Relaxed point defects in TiAl3W2MnFe5 (I-4m2)

Each is one defect in a periodic cell, named by the atoms that it adds and removes. Nearby atoms may have rearranged, and its site needn't be the most stable one. Unless it was free, the lattice is the bulk crystal's, which may come from another functional.

One Fe vacancy (Al27Fe44Mn9Ti9W18, net moment 1.2 μB), relaxed in r2SCAN:
107
Lattice="-6.145 -6.145 -8.6843 -6.145 6.145 -8.6843 6.145 6.145 -8.6843" pbc="T T T"
Al -6.145 6.144 -23.172
Mn -6.145 4.098 -21.71
Fe -4.094 6.143 -21.711
Al -8.193 4.093 -20.252
Al -4.097 4.093 -20.252
Al -4.094 8.193 -20.251
W -6.145 2.048 -20.249
W -2.048 6.142 -20.246
Fe -8.193 2.048 -18.84
Fe -4.097 2.048 -18.84
Fe -6.145 4.096 -18.827
Fe -2.075 4.105 -18.84
Fe -4.102 6.152 -18.84
Fe -2.047 8.193 -18.826
Al -6.145 2.048 -17.37
Al -2.017 2.048 -17.389
Ti -8.194 4.095 -17.37
Ti -4.096 4.095 -17.37
Al -2.043 6.137 -17.369
Fe -10.245 0.005 -15.903
Fe -6.145 0.001 -15.896
Fe -2.045 0.005 -15.903
Fe -8.197 2.048 -15.912
Fe -4.093 2.048 -15.912
Fe 0 2.048 -15.86
Fe -6.145 4.096 -15.896
Fe -2.045 4.092 -15.903
Fe -4.096 6.145 -15.911
Fe 0 6.131 -15.918
Fe -2.05 8.193 -15.899
Fe 0 10.256 -15.918
Al -8.195 0 -14.488
Al -4.095 0 -14.488
W -6.145 2.048 -14.487
W -2.046 2.048 -14.486
Al -4.095 4.097 -14.488
Al 0 4.098 -14.488
W -2.048 6.145 -14.49
Al 0 8.193 -14.485
Mn -8.189 -2.05 -13.025
Mn -4.101 -2.05 -13.025
Fe -6.145 -0.011 -13.022
Fe -2.051 -0.002 -13.027
Mn -8.188 2.048 -13.025
Mn -4.102 2.048 -13.025
Mn 0 2.048 -13.011
Fe -6.145 4.108 -13.022
Fe -2.051 4.099 -13.027
Fe 2.051 4.099 -13.027
Mn -4.101 6.147 -13.025
Mn 0 6.144 -13.026
Fe -2.072 8.193 -13.012
Fe 2.072 8.193 -13.012
W -4.097 -0.003 -11.561
W 0 0.002 -11.562
Al -6.145 2.048 -11.563
Al -2.051 2.048 -11.567
W -4.097 4.1 -11.561
W 0 4.095 -11.562
W 4.097 4.1 -11.561
Al -2.048 6.149 -11.568
Al 2.048 6.149 -11.568
W -8.136 -4.097 -11.517
W -4.154 -4.097 -11.517
Al -6.145 -2.092 -11.537
Fe -4.07 -2.04 -10.155
Fe -6.145 -0.012 -10.155
Fe -2.043 0.007 -10.155
Fe -6.145 4.109 -10.155
Fe -2.043 4.089 -10.155
Fe 2.043 4.089 -10.155
Fe -4.07 6.137 -10.155
Fe 4.07 6.137 -10.155
Fe -4.098 2.048 -10.142
Fe 0 2.048 -10.142
Fe 0 6.145 -10.142
Ti -6.145 -6.059 -8.73
Al -4.128 -4.097 -8.704
Ti -6.145 -2.134 -8.73
Al -4.102 -0.008 -8.685
Al 0 0 -8.684
Ti -6.145 2.048 -8.685
Ti -2.047 2.048 -8.687
Ti 2.047 2.048 -8.687
Al -4.102 4.104 -8.685
Al 0 4.097 -8.684
Al 4.102 4.104 -8.685
Ti -2.049 6.147 -8.686
Ti 2.049 6.147 -8.686
Fe -4.1 -2.053 -7.219
Fe -2.049 0 -7.227
Fe -4.095 2.048 -7.215
Fe 0 2.048 -7.221
Fe -2.049 4.097 -7.227
Fe 2.049 4.097 -7.227
W -4.099 -4.097 -5.802
Al -2.05 -2.048 -5.803
W -4.097 0 -5.805
W 0 0.003 -5.805
Al -2.048 2.048 -5.8
Al 2.048 2.048 -5.8
W -4.097 4.096 -5.805
W 0 4.094 -5.805
W 4.097 4.096 -5.805
Fe 0 2.048 -4.357
Mn -2.044 0.002 -4.341
Al 0 0.044 -2.853
